Relaxed structures from a DFT study of Fe on Co's site in Co (P63/mmc)

They can include metastable forms and reference structures, such as a clean host or a free molecule. Learned potentials proposed many of the starting structures, and made any amorphous part.

A periodic cell (Co95Fe, net moment 163.7 μB), relaxed in RPBE:
96
Lattice="10.0649 0 0 -5.0325 8.7165 0 0 0 12.2159" pbc="T T T"
Fe 0.004 1.454 1.014
Co 2.529 1.454 1.013
Co 5.036 1.453 1.013
Co 7.543 1.454 1.013
Co -1.259 3.642 1.013
Co 1.266 3.642 1.013
Co 3.78 3.634 1.013
Co 6.293 3.634 1.013
Co -2.512 5.813 1.013
Co 0.003 5.816 1.013
Co 2.519 5.813 1.013
Co 5.036 5.811 1.013
Co -3.766 7.983 1.013
Co -1.252 7.99 1.013
Co 1.259 7.99 1.013
Co 3.773 7.983 1.013
Co 3.779 0.727 3.05
Co 6.293 0.727 3.05
Co 2.516 2.905 3.044
Co 5.036 2.906 3.05
Co 7.556 2.905 3.044
Co -1.254 5.087 3.05
Co 1.261 5.087 3.049
Co 3.777 5.086 3.05
Co 6.295 5.086 3.05
Co -2.511 7.265 3.05
Co 2.518 7.265 3.049
Co 5.036 7.27 3.044
Co 1.267 0.725 3.073
Co 8.805 0.725 3.073
Co 0.004 2.913 3.073
Co 0.004 7.265 3.052
Co 0.004 1.454 5.082
Co 2.522 1.454 5.09
Co 5.036 1.455 5.086
Co 7.55 1.454 5.09
Co -1.256 3.635 5.09
Co 1.263 3.635 5.09
Co 3.778 3.633 5.083
Co 6.294 3.633 5.083
Co -2.513 5.812 5.086
Co 0.004 5.812 5.086
Co 2.521 5.812 5.086
Co 5.036 5.813 5.083
Co -3.77 7.989 5.09
Co -1.255 7.991 5.086
Co 1.262 7.992 5.086
Co 3.777 7.989 5.09
Co 1.263 0.727 7.12
Co 3.779 0.726 7.12
Co 6.293 0.726 7.121
Co 8.809 0.727 7.121
Co 0.004 2.908 7.121
Co 2.52 2.907 7.12
Co 5.036 2.907 7.12
Co 7.552 2.907 7.121
Co -1.254 5.088 7.121
Co 1.261 5.088 7.121
Co 3.778 5.086 7.12
Co 6.294 5.086 7.121
Co -2.511 7.264 7.121
Co 0.004 7.265 7.12
Co 2.518 7.264 7.121
Co 5.036 7.265 7.121
Co 0.004 1.454 9.16
Co 2.522 1.454 9.152
Co 5.036 1.455 9.156
Co 7.55 1.454 9.152
Co -1.256 3.635 9.152
Co 1.263 3.635 9.152
Co 3.778 3.633 9.159
Co 6.295 3.633 9.159
Co -2.513 5.812 9.156
Co 0.004 5.812 9.156
Co 2.521 5.812 9.156
Co 5.036 5.813 9.159
Co -3.77 7.989 9.152
Co -1.255 7.992 9.156
Co 1.262 7.992 9.156
Co 3.777 7.989 9.152
Co 1.267 0.725 11.169
Co 3.779 0.727 11.191
Co 6.293 0.727 11.192
Co 8.805 0.725 11.169
Co 0.003 2.912 11.169
Co 2.516 2.905 11.197
Co 5.036 2.906 11.191
Co 7.556 2.905 11.197
Co -1.254 5.087 11.192
Co 1.261 5.087 11.192
Co 3.777 5.086 11.191
Co 6.295 5.086 11.191
Co -2.511 7.265 11.192
Co 0.004 7.265 11.189
Co 2.519 7.265 11.192
Co 5.036 7.269 11.197

A periodic cell (Co95Fe, net moment 158.4 μB), relaxed in RPBE:
96
Lattice="10.0649 0 0 -5.0325 8.7165 0 0 0 12.2159" pbc="T T T"
Co 7.55 1.444 1.013
Fe 0.004 1.455 1.013
Co 2.523 1.452 1.013
Co 5.036 1.455 1.013
Co -1.248 3.635 1.013
Co 1.262 3.636 1.013
Co 3.784 3.637 1.013
Co 6.295 3.634 1.013
Co -2.514 5.812 1.013
Co 0.003 5.813 1.013
Co 2.521 5.812 1.013
Co 5.037 5.815 1.013
Co -3.764 7.998 1.013
Co -1.253 7.99 1.013
Co 1.254 7.987 1.013
Co 3.768 7.997 1.013
Co 3.778 0.728 3.047
Co 6.293 0.727 3.047
Co 2.524 2.909 3.05
Co 5.037 2.908 3.048
Co 7.549 2.907 3.05
Co -1.255 5.085 3.047
Co 1.262 5.085 3.047
Co 3.779 5.086 3.048
Co 6.293 5.086 3.048
Co -2.513 7.265 3.047
Co 2.518 7.264 3.047
Co 5.035 7.263 3.05
Co 1.261 0.729 3.051
Co 8.811 0.728 3.053
Co 0.004 2.905 3.051
Co 0.002 7.264 3.051
Co 0.004 1.454 5.108
Co 2.519 1.455 5.077
Co 5.036 1.452 5.085
Co 7.553 1.454 5.076
Co -1.254 3.632 5.076
Co 1.262 3.632 5.077
Co 3.778 3.634 5.088
Co 6.295 3.633 5.087
Co -2.511 5.813 5.084
Co 0.004 5.812 5.086
Co 2.518 5.813 5.085
Co 5.036 5.813 5.087
Co -3.772 7.992 5.076
Co -1.254 7.991 5.086
Co 1.261 7.991 5.086
Co 3.779 7.992 5.076
Co 1.264 0.726 7.121
Co 3.777 0.728 7.12
Co 6.295 0.728 7.121
Co 8.808 0.726 7.121
Co 0.003 2.91 7.121
Co 2.52 2.907 7.12
Co 5.037 2.906 7.12
Co 7.553 2.906 7.121
Co -1.254 5.085 7.121
Co 1.262 5.085 7.121
Co 3.778 5.087 7.12
Co 6.295 5.086 7.121
Co -2.513 7.266 7.121
Co 0.004 7.265 7.121
Co 2.521 7.266 7.121
Co 5.036 7.266 7.121
Co 0.004 1.454 9.134
Co 2.519 1.455 9.165
Co 5.036 1.452 9.157
Co 7.553 1.454 9.165
Co -1.254 3.632 9.165
Co 1.262 3.632 9.165
Co 3.778 3.633 9.154
Co 6.295 3.633 9.155
Co -2.511 5.813 9.157
Co 0.004 5.812 9.155
Co 2.518 5.813 9.157
Co 5.036 5.813 9.155
Co -3.772 7.992 9.166
Co -1.254 7.991 9.156
Co 1.261 7.991 9.156
Co 3.779 7.992 9.165
Co 1.261 0.729 11.19
Co 3.778 0.728 11.194
Co 6.293 0.727 11.194
Co 8.811 0.728 11.189
Co 0.004 2.905 11.191
Co 2.524 2.909 11.191
Co 5.037 2.908 11.193
Co 7.549 2.907 11.192
Co -1.255 5.085 11.194
Co 1.262 5.085 11.194
Co 3.779 5.086 11.193
Co 6.293 5.086 11.193
Co -2.513 7.265 11.194
Co 0.002 7.264 11.19
Co 2.518 7.264 11.194
Co 5.035 7.263 11.192

A periodic cell (Co95Fe, net moment 158.6 μB), relaxed in RPBE:
96
Lattice="10.0649 0 0 -5.0325 8.7165 0 0 0 12.2159" pbc="T T T"
Fe 0 1.453 1.018
Co 2.525 1.453 1.018
Co 5.032 1.452 1.018
Co 7.54 1.453 1.018
Co -1.263 3.64 1.018
Co 1.263 3.64 1.018
Co 3.776 3.633 1.018
Co 6.289 3.633 1.018
Co -2.516 5.811 1.018
Co 0 5.814 1.018
Co 2.516 5.811 1.018
Co 5.032 5.809 1.018
Co -3.77 7.982 1.018
Co -1.256 7.989 1.018
Co 1.256 7.989 1.018
Co 3.77 7.982 1.018
Co 2.512 2.903 3.049
Co 7.553 2.903 3.049
Co 5.032 7.268 3.049
Co 1.263 0.723 3.078
Co 3.775 0.726 3.055
Co 6.29 0.726 3.055
Co 8.802 0.723 3.078
Co 0 2.911 3.078
Co 5.032 2.905 3.055
Co -1.258 5.086 3.055
Co 1.258 5.086 3.055
Co 3.774 5.085 3.055
Co 6.291 5.085 3.055
Co -2.515 7.263 3.055
Co 0 7.264 3.057
Co 2.515 7.263 3.055
Co 0 1.453 5.086
Co 2.519 1.453 5.096
Co 5.032 1.454 5.091
Co 7.546 1.453 5.096
Co -1.26 3.634 5.096
Co 1.26 3.634 5.096
Co 3.774 3.632 5.088
Co 6.291 3.632 5.088
Co -2.517 5.811 5.091
Co 0 5.811 5.091
Co 2.517 5.811 5.091
Co 5.032 5.811 5.088
Co -3.773 7.988 5.096
Co -1.258 7.99 5.091
Co 1.258 7.99 5.091
Co 3.773 7.988 5.096
Co 1.259 0.726 7.126
Co 3.776 0.725 7.126
Co 6.289 0.725 7.126
Co 8.806 0.726 7.126
Co 0 2.907 7.126
Co 2.517 2.906 7.126
Co 5.032 2.906 7.126
Co 7.548 2.906 7.126
Co -1.257 5.087 7.126
Co 1.257 5.087 7.126
Co 3.775 5.084 7.126
Co 6.29 5.084 7.126
Co -2.514 7.263 7.126
Co 0 7.264 7.126
Co 2.514 7.263 7.126
Co 5.032 7.263 7.126
Co 0 1.453 9.166
Co 2.519 1.453 9.156
Co 5.032 1.454 9.161
Co 7.546 1.453 9.156
Co -1.26 3.634 9.156
Co 1.26 3.634 9.156
Co 3.774 3.632 9.164
Co 6.291 3.632 9.164
Co -2.517 5.811 9.161
Co 0 5.811 9.161
Co 2.517 5.811 9.161
Co 5.032 5.811 9.164
Co -3.773 7.988 9.156
Co -1.258 7.99 9.161
Co 1.258 7.99 9.161
Co 3.773 7.988 9.156
Co 1.263 0.723 11.174
Co 3.775 0.726 11.197
Co 6.29 0.726 11.197
Co 8.802 0.723 11.174
Co 0 2.911 11.174
Co 2.512 2.903 11.203
Co 5.032 2.905 11.197
Co 7.553 2.903 11.203
Co -1.258 5.086 11.197
Co 1.258 5.086 11.197
Co 3.774 5.085 11.197
Co 6.291 5.085 11.197
Co -2.515 7.263 11.197
Co 0 7.264 11.195
Co 2.515 7.263 11.197
Co 5.032 7.268 11.203

A periodic cell (Co95Fe, net moment 151.8 μB), relaxed in PBEsol:
96
Lattice="9.825 0 0 -4.9125 8.5087 0 0 0 11.9028" pbc="T T T"
Fe 0 1.418 0.992
Co 2.464 1.419 0.992
Co 4.912 1.417 0.992
Co 7.361 1.419 0.992
Co 3.685 3.546 0.992
Co 6.14 3.546 0.992
Co -1.232 3.551 0.992
Co 1.232 3.551 0.992
Co -2.455 5.673 0.992
Co 0 5.674 0.992
Co 2.455 5.673 0.992
Co 4.912 5.672 0.992
Co -3.681 7.793 0.992
Co -1.227 7.799 0.992
Co 1.227 7.799 0.992
Co 3.681 7.793 0.992
Co 1.232 0.707 2.993
Co 3.685 0.709 2.976
Co 6.14 0.709 2.976
Co 8.593 0.707 2.993
Co 0 2.841 2.993
Co 2.453 2.834 2.973
Co 4.912 2.836 2.976
Co 7.372 2.834 2.973
Co -1.228 4.964 2.976
Co 1.228 4.964 2.976
Co 3.684 4.964 2.976
Co 6.141 4.964 2.976
Co -2.456 7.09 2.976
Co 0 7.091 2.977
Co 2.456 7.09 2.976
Co 4.912 7.094 2.973
Co 0 1.418 4.954
Co 2.458 1.418 4.965
Co 4.912 1.419 4.96
Co 7.367 1.418 4.965
Co -1.229 3.547 4.965
Co 1.229 3.547 4.965
Co 3.684 3.545 4.958
Co 6.141 3.545 4.958
Co -2.457 5.672 4.96
Co 0 5.672 4.96
Co 2.457 5.672 4.96
Co 4.912 5.672 4.958
Co -3.684 7.798 4.965
Co -1.228 7.8 4.96
Co 1.228 7.8 4.96
Co 3.684 7.798 4.965
Co 1.228 0.709 6.943
Co 3.685 0.708 6.943
Co 6.14 0.708 6.943
Co 8.597 0.709 6.943
Co 0 2.837 6.943
Co 2.457 2.837 6.943
Co 4.912 2.837 6.943
Co 7.368 2.837 6.943
Co -1.228 4.965 6.943
Co 1.228 4.965 6.943
Co 3.685 4.963 6.943
Co 6.14 4.963 6.943
Co -2.455 7.09 6.943
Co 0 7.091 6.943
Co 2.455 7.09 6.943
Co 4.912 7.09 6.943
Co 0 1.418 8.932
Co 2.458 1.418 8.922
Co 4.912 1.419 8.927
Co 7.367 1.418 8.922
Co -1.229 3.547 8.922
Co 1.229 3.547 8.922
Co 3.684 3.545 8.929
Co 6.141 3.545 8.929
Co -2.457 5.672 8.927
Co 0 5.672 8.927
Co 2.457 5.672 8.927
Co 4.912 5.672 8.929
Co -3.684 7.798 8.922
Co -1.228 7.8 8.927
Co 1.228 7.8 8.927
Co 3.684 7.798 8.922
Co 1.232 0.707 10.894
Co 3.685 0.709 10.91
Co 6.14 0.709 10.91
Co 8.593 0.707 10.894
Co 0 2.841 10.894
Co 2.453 2.834 10.914
Co 4.912 2.836 10.91
Co 7.372 2.834 10.914
Co -1.228 4.964 10.91
Co 1.228 4.964 10.91
Co 3.684 4.964 10.91
Co 6.141 4.964 10.91
Co -2.456 7.09 10.91
Co 0 7.091 10.91
Co 2.456 7.09 10.91
Co 4.912 7.094 10.914
